Relaxed crystal structures

BaCu2SiS4 (P3121), relaxed in HSE06:
{"group": "P3_121", "cell": {"a": 6.18, "c": 15.388}, "sites": [["Ba", "3a", 0.4373, 0, "1/3"], ["Cu", "6c", 0.0726, 0.4132, 0.4225], ["Si", "3b", 0.2849, 0, "5/6"], ["S", "6c", 0.0361, 0.5111, 0.0569], ["S", "6c", 0.0814, 0.7619, 0.4955]]}

RaCu2GeS4 (P3121), relaxed in HSE06:
{"group": "P3_121", "cell": {"a": 6.309, "c": 15.724}, "sites": [["Ra", "3a", 0.4273, 0, "1/3"], ["Cu", "6c", 0.0688, 0.417, 0.4229], ["Ge", "3b", 0.2896, 0, "5/6"], ["S", "6c", 0.0465, 0.5253, 0.0545], ["S", "6c", 0.0862, 0.759, 0.4973]]}

SrCu2SiS4 (P3121), relaxed in HSE06:
{"group": "P3_121", "cell": {"a": 6.092, "c": 15.147}, "sites": [["Sr", "3a", 0.4505, 0, "1/3"], ["Cu", "6c", 0.0777, 0.4145, 0.4222], ["Si", "3b", 0.2817, 0, "5/6"], ["S", "6c", 0.0303, 0.509, 0.0559], ["S", "6c", 0.089, 0.7659, 0.4951]]}
